Relaxed crystal structures

Hg26BeS27 (F-43m), relaxed in HSEsol:
{"group": "F-43m", "cell": {"a": 17.431}, "sites": [["Be", "4a", 0, 0, 0], ["Hg", "48h", 0.1628, 0.1628, 0.0009], ["Hg", "24f", 0.3346, 0, 0], ["Hg", "16e", 0.3318, 0.3318, 0.3318], ["Hg", "16e", 0.6666, 0.6666, 0.6666], ["S", "16e", 0.072, 0.072, 0.072], ["S", "16e", 0.4159, 0.4159, 0.4159], ["S", "4d", 0.75, 0.75, 0.75], ["S", "24g", 0.0811, 0.25, 0.25], ["S", "48h", 0.0829, 0.0829, 0.75]]}

Hg26SiCS26 (R3m), relaxed in HSEsol:
{"group": "R3m", "cell": {"a": 12.335, "c": 29.985}, "sites": [["Si", "3a", 0, 0, 0.0065], ["C", "3a", 0, 0, 0.0673], ["Hg", "3a", 0, 0, 0.3332], ["Hg", "3a", 0, 0, 0.6663], ["Hg", "18c", 0.3395, 0.0027, 0.0027], ["Hg", "9b", 0.2217, 0.7783, 0.1103], ["Hg", "9b", 0.5565, 0.4435, 0.1136], ["Hg", "9b", 0.9073, 0.0927, 0.095], ["Hg", "9b", 0.1132, 0.8868, 0.8898], ["Hg", "9b", 0.4392, 0.5608, 0.8846], ["Hg", "9b", 0.7757, 0.2243, 0.8874], ["S", "3a", 0, 0, 0.4167], ["S", "3a", 0, 0, 0.7506], ["S", "18c", 0.3335, 0.0031, 0.0856], ["S", "9b", 0.2208, 0.7792, 0.1947], ["S", "9b", 0.5557, 0.4443, 0.1975], ["S", "9b", 0.887, 0.113, 0.1892], ["S", "9b", 0.0958, 0.9042, 0.9782], ["S", "9b", 0.4445, 0.5555, 0.9705], ["S", "9b", 0.7783, 0.2217, 0.972]]}

Hg26SiCS26 (F-43m), no spin, relaxed in HSEsol:
{"group": "F-43m", "cell": {"a": 17.467}, "sites": [["Si", "4a", 0, 0, 0], ["Hg", "48h", 0.1674, 0.1674, 0.9925], ["Hg", "24f", 0.3348, 0, 0], ["Hg", "16e", 0.3329, 0.3329, 0.3329], ["Hg", "16e", 0.6804, 0.6804, 0.6804], ["S", "16e", 0.0715, 0.0715, 0.0715], ["S", "16e", 0.4162, 0.4162, 0.4162], ["C", "4d", 0.75, 0.75, 0.75], ["S", "24g", 0.082, 0.25, 0.25], ["S", "48h", 0.0834, 0.0834, 0.7467]]}

Hg20BeS21 (P3), relaxed in HSEsol:
{"group": "P3", "cell": {"a": 10.841, "c": 10.046}, "sites": [["Be", "1a", 0, 0, 0.0009], ["Hg", "3d", 0.2766, 0.8566, 0.0027], ["Hg", "3d", 0.7238, 0.1444, -0.0022], ["Hg", "3d", 0.2308, 0.0467, 0.3241], ["Hg", "3d", 0.5248, 0.9049, 0.3422], ["Hg", "1c", "2/3", "1/3", 0.332], ["Hg", "3d", 0.7701, 0.9542, 0.6801], ["Hg", "3d", 0.4724, 0.0942, 0.6639], ["Hg", "1b", "1/3", "2/3", 0.6734], ["S", "1a", 0, 0, 0.2145], ["S", "3d", 0.2863, 0.8567, 0.254], ["S", "3d", 0.7131, 0.1409, 0.2494], ["S", "3d", 0.2354, 0.047, 0.5774], ["S", "3d", 0.5298, 0.9048, 0.5926], ["S", "1c", "2/3", "1/3", 0.5829], ["S", "3d", 0.7951, 0.9596, 0.9308], ["S", "3d", 0.4797, 0.0913, 0.9162], ["S", "1b", "1/3", "2/3", 0.925]]}
